Relaxed crystal structures

LaTa3O9 (Pmmm), relaxed in r2SCAN:
{"group": "Pmmm", "cell": {"a": 3.909, "b": 11.852, "c": 7.914}, "sites": [["La", "2m", 0, 0.3247, 0], ["Ta", "4v", 0.5, 0.1604, 0.2584], ["Ta", "2t", 0.5, 0.5, 0.2609], ["O", "2o", 0.5, 0.1804, 0], ["O", "1f", 0.5, 0.5, 0], ["O", "2p", 0.5, 0.1724, 0.5], ["O", "1h", 0.5, 0.5, 0.5], ["O", "4u", 0, 0.1789, 0.2362], ["O", "2r", 0, 0.5, 0.2251], ["O", "2s", 0.5, 0, 0.2486], ["O", "4v", 0.5, 0.3363, 0.2272]]}

SrTa2O6 (Amm2), relaxed in r2SCAN:
{"group": "Amm2", "cell": {"a": 3.915, "b": 17.769, "c": 17.705}, "sites": [["Sr", "4d", 0, 0.2514, 0.75], ["Sr", "4d", 0, 0.1719, 0.5332], ["Sr", "2a", 0, 0, 0.1621], ["Ta", "2b", 0.5, 0, -0.0064], ["Ta", "2b", 0.5, 0, 0.5014], ["Ta", "4e", 0.5, 0.1863, 0.8958], ["Ta", "4e", 0.5, 0.3205, 0.605], ["Ta", "4e", 0.5, 0.1052, 0.6867], ["Ta", "4e", 0.5, 0.3959, 0.8167], ["O", "2a", 0, 0, 0.0087], ["O", "2a", 0, 0, 0.5012], ["O", "4d", 0, 0.1945, 0.8878], ["O", "4d", 0, 0.3098, 0.6016], ["O", "4d", 0, 0.1159, 0.6778], ["O", "4d", 0, 0.3945, 0.802], ["O", "4e", 0.5, 0.4214, 0.9203], ["O", "4e", 0.5, 0.0835, 0.5728], ["O", "4e", 0.5, 0.0831, 0.926], ["O", "4e", 0.5, 0.4264, 0.5848], ["O", "4e", 0.5, 0.2894, 0.846], ["O", "4e", 0.5, 0.2129, 0.6418], ["O", "4e", 0.5, 0.1521, 0.7838], ["O", "4e", 0.5, 0.3469, 0.7101], ["O", "2b", 0.5, 0, 0.2695], ["O", "2b", 0.5, 0, 0.7101], ["O", "4e", 0.5, 0.2723, 0.4981]]}
